Relaxed structures: Fm-3m PbTe(111) on P-3m1 La2O2S(0001)

6 cells of PbTe(111) on 8 of La2O2S(0001), with [1-21] along [11-20]; the film is strained by +1.4% and +1.4% in the plane and −1.9% along its normal. The learned potential PET-MAD placed the film on the substrate, for up to three pairs of terminations. DFT then relaxed up to 6 Å on each side of the interface, with the rest of the substrate held and the rest of the film rigid, and the same atoms of each slab alone.

The interface (48 La, 48 O, 36 Pb, 24 S and 36 Te atoms), relaxed in r2SCAN+rVV10:
192
Lattice="8.0848 0 0 0 14.0033 0 0 0 56" pbc="T T F"
O 4.037 2.33 6.708
O 8.079 2.33 6.708
O 2.016 5.831 6.708
O 6.058 5.831 6.708
O 4.037 9.332 6.708
O 8.079 9.332 6.708
O 2.016 12.833 6.708
O 6.058 12.833 6.708
La 2.015 1.164 7.276
La 6.058 1.164 7.276
La 4.036 4.665 7.276
La 8.079 4.665 7.276
La 2.015 8.166 7.276
La 6.058 8.166 7.276
La 4.036 11.666 7.276
La 8.079 11.666 7.276
S 4.037 0.001 9.243
S 8.08 0.001 9.243
S 2.016 3.501 9.243
S 6.059 3.501 9.243
S 4.037 7.002 9.243
S 8.08 7.002 9.243
S 2.016 10.503 9.243
S 6.059 10.503 9.243
La 4.035 2.331 11.201
La 8.078 2.331 11.201
La 2.014 5.832 11.201
La 6.057 5.832 11.201
La 4.035 9.332 11.201
La 8.078 9.332 11.201
La 2.014 12.833 11.201
La 6.057 12.833 11.201
O 2.021 1.167 11.833
O 6.064 1.167 11.833
O 0 4.668 11.833
O 4.042 4.668 11.833
O 2.021 8.169 11.833
O 6.064 8.169 11.833
O 0 11.669 11.833
O 4.042 11.669 11.833
O 0 2.334 13.613
O 4.042 2.334 13.613
O 2.021 5.835 13.613
O 6.064 5.835 13.613
O 0 9.336 13.613
O 4.042 9.336 13.613
O 2.021 12.836 13.613
O 6.064 12.836 13.613
La 2.021 1.167 14.247
La 6.064 1.167 14.247
La 0 4.668 14.247
La 4.042 4.668 14.247
La 2.021 8.169 14.247
La 6.064 8.169 14.247
La 0 11.669 14.247
La 4.042 11.669 14.247
S 0 0 16.189
S 4.042 0 16.189
S 2.021 3.501 16.189
S 6.064 3.501 16.189
S 0 7.002 16.189
S 4.042 7.002 16.189
S 2.021 10.502 16.189
S 6.064 10.502 16.189
La 0 2.334 18.13
La 4.042 2.334 18.13
La 2.021 5.835 18.13
La 6.064 5.835 18.13
La 0 9.336 18.13
La 4.042 9.336 18.13
La 2.021 12.836 18.13
La 6.064 12.836 18.13
O 2.021 1.167 18.764
O 6.064 1.167 18.764
O 0 4.668 18.764
O 4.042 4.668 18.764
O 2.021 8.169 18.764
O 6.064 8.169 18.764
O 0 11.669 18.764
O 4.042 11.669 18.764
O 0 2.334 20.544
O 4.042 2.334 20.544
O 2.021 5.835 20.544
O 6.064 5.835 20.544
O 0 9.336 20.544
O 4.042 9.336 20.544
O 2.021 12.836 20.544
O 6.064 12.836 20.544
La 2.02 1.173 21.188
La 6.064 1.17 21.183
La 0.003 4.663 21.183
La 4.038 4.666 21.187
La 2.025 8.17 21.178
La 6.06 8.165 21.172
La 0.004 11.673 21.176
La 4.039 11.671 21.176
S 0.004 0.015 23.126
S 4.032 0.017 23.132
S 2.021 3.511 23.145
S 6.064 3.474 23.132
S 0.006 6.998 23.107
S 4.029 7.021 23.127
S 2.039 10.521 23.113
S 6.046 10.466 23.096
La 6.051 12.76 24.935
La 6.046 5.842 24.962
La 0.053 9.361 24.969
La 0.029 2.343 25.115
La 4.019 2.345 25.133
La 2.019 5.843 25.147
La 3.982 9.346 25.143
La 2.027 12.854 25.145
O 8.074 11.658 25.531
O 2.008 1.183 25.608
O 0.002 4.673 25.619
O 4.066 4.684 25.576
O 1.984 8.188 25.574
O 4.061 11.663 25.574
O 6.051 1.169 25.74
O 6.045 8.158 25.699
Pb 6.475 0.034 28.015
Pb 6.535 9.091 27.994
Pb 6.371 4.464 28.055
Te 3.833 9.168 29.09
Te 3.777 13.958 29.232
Te 7.989 2.27 29.255
Te 7.918 6.729 29.303
Te 3.69 4.51 29.388
Te 7.996 11.587 29.437
Pb 5.124 11.555 30.92
Pb 5.05 6.845 31.036
Pb 5.013 2.221 31.104
Pb 1.046 9.291 31.288
Pb 1.084 13.789 31.314
Pb 1.142 4.568 31.397
Te 6.498 4.556 33.032
Te 2.479 6.886 33.03
Te 6.526 9.208 32.997
Te 2.491 11.526 33.008
Te 6.517 13.864 33.019
Te 2.482 2.21 33.05
Pb 7.847 2.208 34.855
Pb 3.805 4.542 34.855
Pb 7.847 6.876 34.855
Pb 3.805 9.21 34.855
Pb 7.847 11.544 34.855
Pb 3.805 13.878 34.855
Te 5.152 2.208 36.698
Te 1.11 4.542 36.698
Te 5.152 6.876 36.698
Te 1.11 9.21 36.698
Te 5.152 11.544 36.698
Te 1.11 13.878 36.698
Pb 2.457 2.208 38.542
Pb 6.5 4.542 38.542
Pb 2.457 6.876 38.542
Pb 6.5 9.21 38.542
Pb 2.457 11.544 38.542
Pb 6.5 13.878 38.542
Te 7.847 2.208 40.385
Te 3.805 4.542 40.385
Te 7.847 6.876 40.385
Te 3.805 9.21 40.385
Te 7.847 11.544 40.385
Te 3.805 13.878 40.385
Pb 5.152 2.208 42.229
Pb 1.11 4.542 42.229
Pb 5.152 6.876 42.229
Pb 1.11 9.21 42.229
Pb 5.152 11.544 42.229
Pb 1.11 13.878 42.229
Te 2.457 2.208 44.073
Te 6.5 4.542 44.073
Te 2.457 6.876 44.073
Te 6.5 9.21 44.073
Te 2.457 11.544 44.073
Te 6.5 13.878 44.073
Pb 7.896 2.211 45.786
Pb 7.896 6.879 45.786
Pb 7.896 11.547 45.786
Pb 3.879 4.544 46.084
Pb 3.879 9.212 46.084
Pb 3.879 13.88 46.084
Te 5.099 2.209 47.82
Te 1.146 4.543 47.843
Te 5.099 6.876 47.82
Te 1.146 9.211 47.843
Te 5.099 11.544 47.82
Te 1.146 13.879 47.843
Pb 2.536 2.212 49.286
Pb 2.536 6.88 49.286
Pb 2.536 11.547 49.286

The strained slab of Fm-3m PbTe(111) alone (36 Pb and 36 Te atoms), relaxed in r2SCAN+rVV10:
72
Lattice="8.0848 0 0 0 14.0033 0 0 0 34.56" pbc="T T F"
Pb 6.404 4.549 6.632
Pb 6.404 9.217 6.631
Pb 6.404 13.885 6.631
Te 7.838 2.215 8.013
Te 7.838 6.884 8.013
Te 7.838 11.551 8.012
Te 3.823 4.549 8.057
Te 3.823 9.217 8.057
Te 3.822 13.885 8.056
Pb 5.087 2.215 9.764
Pb 5.087 6.883 9.764
Pb 5.086 11.551 9.764
Pb 1.071 4.549 10.057
Pb 1.071 9.217 10.057
Pb 1.071 13.885 10.057
Te 2.442 2.215 11.738
Te 2.442 6.883 11.738
Te 2.442 11.551 11.738
Te 6.527 4.548 11.779
Te 6.528 9.216 11.779
Te 6.528 13.883 11.779
Pb 7.84 2.214 13.603
Pb 3.798 4.548 13.603
Pb 7.84 6.882 13.603
Pb 3.798 9.216 13.603
Pb 7.84 11.55 13.603
Pb 3.798 13.883 13.603
Te 5.145 2.214 15.447
Te 1.103 4.548 15.447
Te 5.145 6.882 15.447
Te 1.103 9.216 15.447
Te 5.145 11.55 15.447
Te 1.103 13.883 15.447
Pb 2.45 2.214 17.291
Pb 6.492 4.548 17.291
Pb 2.45 6.882 17.291
Pb 6.492 9.216 17.291
Pb 2.45 11.55 17.291
Pb 6.492 13.883 17.291
Te 7.84 2.214 19.134
Te 3.798 4.548 19.134
Te 7.84 6.882 19.134
Te 3.798 9.216 19.134
Te 7.84 11.55 19.134
Te 3.798 13.883 19.134
Pb 5.145 2.214 20.978
Pb 1.103 4.548 20.978
Pb 5.145 6.882 20.978
Pb 1.103 9.216 20.978
Pb 5.145 11.55 20.978
Pb 1.103 13.883 20.978
Te 2.45 2.214 22.821
Te 6.492 4.548 22.821
Te 2.45 6.882 22.821
Te 6.492 9.216 22.821
Te 2.45 11.55 22.821
Te 6.492 13.883 22.821
Pb 7.889 2.217 24.534
Pb 7.889 6.885 24.534
Pb 7.889 11.552 24.534
Pb 3.872 4.55 24.832
Pb 3.872 9.218 24.832
Pb 3.872 13.885 24.832
Te 5.092 2.214 26.569
Te 1.139 4.549 26.591
Te 5.092 6.882 26.569
Te 1.139 9.217 26.591
Te 5.092 11.55 26.569
Te 1.139 13.884 26.591
Pb 2.529 2.217 28.035
Pb 2.529 6.885 28.035
Pb 2.529 11.553 28.035
